Relaxed crystal structures

CaAgAs (P-62m), relaxed in r2SCAN:
{"group": "P-62m", "cell": {"a": 7.205, "c": 4.28}, "sites": [["Ca", "3g", 0.5871, 0, 0.5], ["Ag", "3f", 0.2502, 0, 0], ["As", "1b", 0, 0, 0.5], ["As", "2c", "1/3", "2/3", 0]]}

CaAgAs (Pnma), relaxed in r2SCAN:
{"group": "Pnma", "cell": {"a": 7.293, "b": 4.286, "c": 8.242}, "sites": [["Ca", "4c", 0.0339, 0.25, 0.1838], ["Ag", "4c", 0.1339, 0.25, 0.558], ["As", "4c", 0.2495, 0.25, 0.8751]]}

Ca2AgAuSb2 (Pmc21), relaxed in r2SCAN:
{"group": "Pmc2_1", "cell": {"a": 4.678, "b": 8.113, "c": 7.925}, "sites": [["Ca", "2a", 0, 0.9866, 0.015], ["Ca", "2b", 0.5, 0.5149, 1.0144], ["Ag", "2a", 0, 0.3327, 0.1968], ["Au", "2b", 0.5, 0.1671, 0.743], ["Sb", "2a", 0, 0.6633, 0.2978], ["Sb", "2b", 0.5, 0.8318, 0.781]]}

CaAgSb (P-62m), relaxed in r2SCAN:
{"group": "P-62m", "cell": {"a": 7.53, "c": 4.547}, "sites": [["Ca", "3g", 0.5802, 0, 0.5], ["Ag", "3f", 0.2468, 0, 0], ["Sb", "1b", 0, 0, 0.5], ["Sb", "2c", "1/3", "2/3", 0]]}

CaAgSb (P63mc), relaxed in r2SCAN:
{"group": "P6_3mc", "cell": {"a": 4.737, "c": 7.719}, "sites": [["Ca", "2a", 0, 0, 0], ["Ag", "2b", "1/3", "2/3", 0.3064], ["Sb", "2b", "1/3", "2/3", 0.7152]]}

Ca2Ag2SbAs (P3m1), relaxed in r2SCAN:
{"group": "P3m1", "cell": {"a": 4.613, "c": 7.658}, "sites": [["Ca", "1a", 0, 0, 0], ["Ca", "1a", 0, 0, 0.5171], ["Ag", "1b", "1/3", "2/3", 0.3088], ["As", "1b", "1/3", "2/3", 0.7188], ["Ag", "1c", "2/3", "1/3", 0.7894], ["Sb", "1c", "2/3", "1/3", 0.2236]]}
